Relaxed surfaces of AgTaO3 (R-3)

Miller indices refer to the conventional cell with roughly a = 5.3 Å, c = 16.4 Å. A slab's termination, or an adsorbate's site, needn't be the most stable one. Unless it was free, the lattice is the bulk crystal's, which may come from another functional.

A (0001) slab (4 Ag, 12 O and 4 Ta atoms), relaxed in r2SCAN:
20
Lattice="5.3545 0 0 -2.6772 4.6371 0 0 0 24.9676" pbc="T T F"
Ag 0 0 7.855
O 2.125 0.034 8.624
O 4.263 1.824 8.624
O 1.644 2.78 8.624
Ta 0 3.091 9.583
Ta 2.677 1.546 9.892
O 1.014 1.824 10.85
O -1.605 2.847 10.85
O 0.591 4.603 10.85
Ag 0 0 12.044
Ag 0 3.091 12.923
O 1.605 0.245 14.118
O 4.34 1.267 14.118
O 2.087 3.125 14.118
Ta 2.677 1.546 15.076
Ta 0 0 15.384
O 3.711 0.312 16.343
O 1.092 1.268 16.343
O 3.229 3.058 16.343
Ag 0 3.091 17.113

A (0001) slab with CO added as an adsorbate (12 Ag, 1 C, 37 O and 12 Ta atoms), relaxed in r2SCAN with the first 30 atoms held:
62
Lattice="0 9.2743 0 -8.0317 4.6371 0 0 0 24.9676" pbc="T T F"
Ag 0 0 6.605
Ag -2.677 4.637 6.605
Ag -5.354 9.274 6.605
O -1.092 1.824 7.374
O -3.711 2.78 7.374
O -5.906 4.671 7.374
O -0.552 4.671 7.374
O -3.769 6.461 7.374
O -6.388 7.417 7.374
O -1.034 7.417 7.374
O -3.229 9.308 7.374
O -6.446 11.098 7.374
Ta -5.354 3.091 8.333
Ta 0 3.091 8.333
Ta -2.677 7.729 8.333
Ta -2.677 1.546 8.642
Ta -5.354 6.183 8.642
Ta 0 6.183 8.642
O -1.605 2.847 9.6
O -4.764 4.603 9.6
O -7.018 6.461 9.6
O -1.663 6.461 9.6
O -4.282 7.484 9.6
O -7.441 9.241 9.6
O -2.087 9.241 9.6
O -4.34 11.098 9.6
O -6.959 12.121 9.6
Ag 0 0 10.794
Ag -2.677 4.637 10.794
Ag -5.354 9.274 10.794
Ag -0.026 3.097 11.669
Ag -2.702 7.735 11.682
Ag -5.38 12.372 11.676
O -0.587 7.781 12.847
O -3.793 9.565 12.846
O -1.034 1.304 12.893
O -3.295 3.142 12.873
O -6.454 4.904 12.867
O -1.087 4.89 12.886
O -3.728 5.895 12.851
O -5.989 7.775 12.887
O -6.393 10.558 12.873
Ta -5.37 6.197 13.828
Ta -0.024 6.209 13.827
Ta -2.711 10.834 13.83
Ta -2.703 4.664 14.136
Ta -5.373 9.287 14.135
Ta -0.031 9.288 14.133
O -1.67 6.016 15.046
O -4.716 7.716 15.043
O -1.722 9.497 15.042
O -2.148 3.078 15.098
O -4.347 4.964 15.099
O -6.967 5.919 15.098
O -7.021 9.599 15.097
O -4.286 10.555 15.102
O -7.503 12.349 15.098
Ag -0.024 3.107 15.839
Ag -5.379 3.106 15.85
Ag -2.688 7.749 16.232
C -2.806 7.723 18.233
O -2.932 7.699 19.357

A (0001) slab (12 Ag, 36 O and 12 Ta atoms), relaxed in r2SCAN with the first 30 atoms held:
60
Lattice="0 9.2743 0 -8.0317 4.6371 0 0 0 24.9676" pbc="T T F"
Ag 0 0 6.605
Ag -2.677 4.637 6.605
Ag -5.354 9.274 6.605
O -1.092 1.824 7.374
O -3.711 2.78 7.374
O -5.906 4.671 7.374
O -0.552 4.671 7.374
O -3.769 6.461 7.374
O -6.388 7.417 7.374
O -1.034 7.417 7.374
O -3.229 9.308 7.374
O -6.446 11.098 7.374
Ta -5.354 3.091 8.333
Ta 0 3.091 8.333
Ta -2.677 7.729 8.333
Ta -2.677 1.546 8.642
Ta -5.354 6.183 8.642
Ta 0 6.183 8.642
O -1.605 2.847 9.6
O -4.764 4.603 9.6
O -7.018 6.461 9.6
O -1.663 6.461 9.6
O -4.282 7.484 9.6
O -7.441 9.241 9.6
O -2.087 9.241 9.6
O -4.34 11.098 9.6
O -6.959 12.121 9.6
Ag 0 0 10.794
Ag -2.677 4.637 10.794
Ag -5.354 9.274 10.794
Ag -0.014 3.096 11.673
Ag -2.691 7.732 11.673
Ag -5.369 12.37 11.673
O -1.032 1.272 12.867
O -3.283 3.13 12.866
O -6.445 4.889 12.867
O -1.09 4.888 12.867
O -3.709 5.908 12.867
O -5.96 7.767 12.866
O -0.605 7.768 12.865
O -3.768 9.525 12.867
O -6.386 10.545 12.867
Ta -5.371 6.188 13.826
Ta -0.017 6.188 13.826
Ta -2.695 10.825 13.826
Ta -2.694 4.642 14.132
Ta -5.372 9.279 14.132
Ta -0.018 9.28 14.132
O -2.143 3.063 15.092
O -4.339 4.952 15.092
O -6.958 5.91 15.093
O -1.603 5.91 15.092
O -4.82 7.699 15.092
O -7.016 9.59 15.093
O -1.662 9.591 15.092
O -4.281 10.548 15.092
O -7.497 12.337 15.092
Ag -0.018 3.096 15.861
Ag -2.695 7.734 15.858
Ag -5.373 12.37 15.861

A (0001) slab (12 Ag, 36 O and 12 Ta atoms), relaxed in HSE06+D4 with the first 30 atoms held:
60
Lattice="0 9.2743 0 -8.0317 4.6371 0 0 0 24.9676" pbc="T T F"
Ag 0 0 6.605
Ag -2.677 4.637 6.605
Ag -5.354 9.274 6.605
O -1.092 1.824 7.374
O -3.711 2.78 7.374
O -5.906 4.671 7.374
O -0.552 4.671 7.374
O -3.769 6.461 7.374
O -6.388 7.417 7.374
O -1.034 7.417 7.374
O -3.229 9.308 7.374
O -6.446 11.098 7.374
Ta -5.354 3.091 8.333
Ta 0 3.091 8.333
Ta -2.677 7.729 8.333
Ta -2.677 1.546 8.642
Ta -5.354 6.183 8.642
Ta 0 6.183 8.642
O -1.605 2.847 9.6
O -4.764 4.603 9.6
O -7.018 6.461 9.6
O -1.663 6.461 9.6
O -4.282 7.484 9.6
O -7.441 9.241 9.6
O -2.087 9.241 9.6
O -4.34 11.098 9.6
O -6.959 12.121 9.6
Ag 0 0 10.794
Ag -2.677 4.637 10.794
Ag -5.354 9.274 10.794
Ag -5.354 3.091 11.69
Ag 0 3.091 11.69
Ag -2.677 7.729 11.69
O -1.024 1.259 12.873
O -3.255 3.121 12.873
O -6.43 4.895 12.873
O -1.075 4.895 12.873
O -3.701 5.896 12.873
O -5.932 7.758 12.873
O -0.578 7.758 12.873
O -3.752 9.532 12.873
O -6.379 10.533 12.873
Ta -2.677 1.546 13.84
Ta -5.354 6.183 13.84
Ta 0 6.183 13.84
Ta 0 0 14.116
Ta -2.677 4.637 14.116
Ta -5.354 9.274 14.116
O -2.119 3.063 15.079
O -4.32 4.941 15.079
O -6.947 5.908 15.079
O -1.593 5.908 15.079
O -4.796 7.7 15.079
O -6.997 9.578 15.079
O -1.643 9.578 15.079
O -4.27 10.545 15.079
O -7.473 12.337 15.079
Ag -5.354 3.091 15.904
Ag 0 3.091 15.904
Ag -2.677 7.729 15.904

A (0001) slab with CO added as an adsorbate (12 Ag, 1 C, 37 O and 12 Ta atoms), relaxed in HSE06+D4 with the first 30 atoms held:
62
Lattice="0 9.2743 0 -8.0317 4.6371 0 0 0 24.9676" pbc="T T F"
Ag 0 0 6.605
Ag -2.677 4.637 6.605
Ag -5.354 9.274 6.605
O -1.092 1.824 7.374
O -3.711 2.78 7.374
O -5.906 4.671 7.374
O -0.552 4.671 7.374
O -3.769 6.461 7.374
O -6.388 7.417 7.374
O -1.034 7.417 7.374
O -3.229 9.308 7.374
O -6.446 11.098 7.374
Ta -5.354 3.091 8.333
Ta 0 3.091 8.333
Ta -2.677 7.729 8.333
Ta -2.677 1.546 8.642
Ta -5.354 6.183 8.642
Ta 0 6.183 8.642
O -1.605 2.847 9.6
O -4.764 4.603 9.6
O -7.018 6.461 9.6
O -1.663 6.461 9.6
O -4.282 7.484 9.6
O -7.441 9.241 9.6
O -2.087 9.241 9.6
O -4.34 11.098 9.6
O -6.959 12.121 9.6
Ag 0 0 10.794
Ag -2.677 4.637 10.794
Ag -5.354 9.274 10.794
Ag -5.344 3.1 11.689
Ag -8.022 7.736 11.683
Ag -2.668 7.736 11.696
O -1.004 1.289 12.888
O -3.244 3.136 12.873
O -6.416 4.908 12.872
O -1.05 4.897 12.885
O -3.696 5.89 12.857
O -5.934 7.768 12.884
O -0.54 7.773 12.853
O -3.751 9.566 12.854
O -6.361 10.547 12.873
Ta -2.669 1.558 13.836
Ta -5.335 6.194 13.836
Ta -8.015 10.84 13.834
Ta -8.022 4.647 14.113
Ta -2.663 4.659 14.116
Ta -5.333 9.284 14.115
O -1.621 5.991 15.038
O -4.704 7.716 15.038
O -1.667 9.516 15.037
O -2.11 3.079 15.081
O -4.304 4.961 15.084
O -6.933 5.914 15.081
O -6.978 9.595 15.079
O -4.25 10.552 15.085
O -7.467 12.349 15.083
Ag -5.341 3.104 15.864
Ag -8.017 7.742 15.854
Ag -2.643 7.747 16.191
C -2.83 7.708 18.215
O -2.958 7.682 19.331
